Relaxed structures: F-43m CdS(100) on Cmcm Sr3Sn2O7(100)

2 cells of CdS(100) on 1 of Sr3Sn2O7(100), with [001] along [001]; the film is strained by −1.2% and −2.6% in the plane and +3.0% along its normal. The learned potential PET-MAD placed the film on the substrate, for up to three pairs of terminations. DFT then relaxed up to 6 Å on each side of the interface, with the rest of the substrate held and the rest of the film rigid, and the same atoms of each slab alone.

The strained slab of F-43m CdS(100) alone (16 Cd and 16 S atoms), relaxed in r2SCAN+rVV10:
32
Lattice="5.7091 0 0 0 5.7909 0 0 0 35.84" pbc="T T F"
Cd 3.361 0.575 7.1
S 1.731 2.224 7.333
S 5 4.722 7.327
Cd 0.508 0.576 8.873
Cd 3.367 3.474 8.856
S 4.782 2.023 10.387
S 1.952 4.929 10.388
Cd 3.366 0.581 11.882
Cd 0.512 3.476 11.882
S 1.939 2.029 13.391
S 4.793 4.924 13.391
Cd 0.512 0.581 14.9
Cd 3.366 3.476 14.9
S 4.793 2.029 16.409
S 1.939 4.924 16.409
Cd 3.366 0.581 17.918
Cd 0.512 3.476 17.918
S 1.939 2.029 19.427
S 4.793 4.924 19.427
Cd 0.512 0.581 20.936
Cd 3.366 3.476 20.936
S 4.793 2.029 22.445
S 1.939 4.924 22.445
Cd 3.366 0.581 23.954
Cd 0.512 3.476 23.954
S 1.929 2.035 25.45
S 4.808 4.92 25.448
Cd 0.507 0.587 26.981
Cd 3.366 3.481 26.963
S 4.59 1.841 28.51
S 2.151 5.132 28.501
Cd 0.508 3.495 28.74

The interface (16 Cd, 28 O, 16 S, 8 Sn and 12 Sr atoms), relaxed in r2SCAN+rVV10:
80
Lattice="5.7091 0 0 0 5.7909 0 0 0 60.48" pbc="T T F"
O 1.438 1.78 7.767
O 4.27 4.007 7.768
Sr 4.271 1.554 7.988
Sr 1.43 4.234 7.989
O 5.701 0.005 9.511
O 2.845 5.782 9.525
Sn 1.426 1.437 9.766
Sn 4.282 4.35 9.767
O 0.005 2.9 10.076
O 2.86 2.887 10.084
O 1.421 1.052 11.786
Sr 4.281 1.466 11.796
Sr 1.431 4.325 11.795
O 4.282 4.738 11.785
O 0 2.896 13.506
O 2.854 2.896 13.506
Sn 1.427 1.442 13.802
Sn 4.282 4.349 13.802
O 0 0 14.044
O 2.854 0 14.044
Sr 4.282 1.51 15.617
Sr 1.427 4.281 15.617
O 1.427 1.758 15.828
O 4.282 4.033 15.828
O 4.282 1.137 18
O 1.427 4.654 18
Sr 1.427 1.386 18.211
Sr 4.282 4.405 18.211
O 0 2.896 19.784
O 2.854 2.896 19.784
Sn 4.282 1.453 20.026
Sn 1.427 4.338 20.026
O 0 0 20.322
O 2.854 0 20.322
Sr 1.485 1.439 22.037
O 1.344 3.966 22.049
Sr 4.348 4.348 22.028
O 4.234 1.829 22.05
O 3.019 5.591 23.746
O 0.166 0.208 23.81
Sn 4.231 1.455 24.074
Sn 1.388 4.341 24.071
O 2.593 2.675 24.274
O 5.458 3.114 24.315
Sr 1.24 1.36 25.897
Sr 4.079 4.443 25.898
O 4.28 1.103 26.079
O 1.554 4.704 26.071
S 5.686 3.047 28.19
Cd 4.497 1.825 29.858
Cd 1.119 4.227 29.917
S 5.652 0.14 31.365
S 2.816 3.018 31.358
Cd 1.388 1.577 32.881
Cd 4.22 4.481 32.881
S 2.805 0.134 34.38
S 5.659 3.03 34.38
Cd 4.232 1.582 35.889
Cd 1.377 4.477 35.889
S 5.659 0.134 37.398
S 2.805 3.03 37.398
Cd 1.377 1.582 38.907
Cd 4.232 4.477 38.907
S 2.805 0.134 40.416
S 5.659 3.03 40.416
Cd 4.232 1.582 41.926
Cd 1.377 4.477 41.926
S 5.659 0.134 43.435
S 2.805 3.03 43.435
Cd 1.377 1.582 44.944
Cd 4.232 4.477 44.944
S 2.805 0.134 46.453
S 5.659 3.03 46.453
Cd 4.235 1.599 47.951
Cd 1.362 4.462 47.961
S 5.671 0.159 49.459
S 2.829 3.049 49.475
Cd 1.721 1.308 50.922
Cd 3.955 4.832 50.93
S 2.686 0.031 52.684

The strained slab of F-43m CdS(100) alone (16 Cd and 16 S atoms), relaxed in r2SCAN+rVV10:
32
Lattice="5.7091 0 0 0 5.7909 0 0 0 38.4" pbc="T T F"
S 5.52 3.173 6.936
Cd 4.591 1.849 8.68
Cd 1.099 4.129 8.694
S 5.687 0.124 10.146
S 2.822 3.006 10.146
Cd 1.391 1.583 11.665
Cd 4.214 4.501 11.655
S 2.805 0.144 13.16
S 5.66 3.04 13.16
Cd 4.232 1.592 14.669
Cd 1.378 4.488 14.669
S 5.66 0.144 16.179
S 2.805 3.04 16.179
Cd 1.378 1.592 17.688
Cd 4.232 4.488 17.688
S 2.805 0.144 19.197
S 5.66 3.04 19.197
Cd 4.232 1.592 20.706
Cd 1.378 4.488 20.706
S 5.66 0.144 22.215
S 2.805 3.04 22.215
Cd 1.378 1.592 23.724
Cd 4.232 4.488 23.724
S 2.805 0.144 25.233
S 5.66 3.04 25.233
Cd 4.236 1.609 26.731
Cd 1.362 4.473 26.741
S 5.671 0.17 28.239
S 2.829 3.06 28.255
Cd 1.721 1.319 29.703
Cd 3.955 4.842 29.71
S 2.686 0.041 31.465
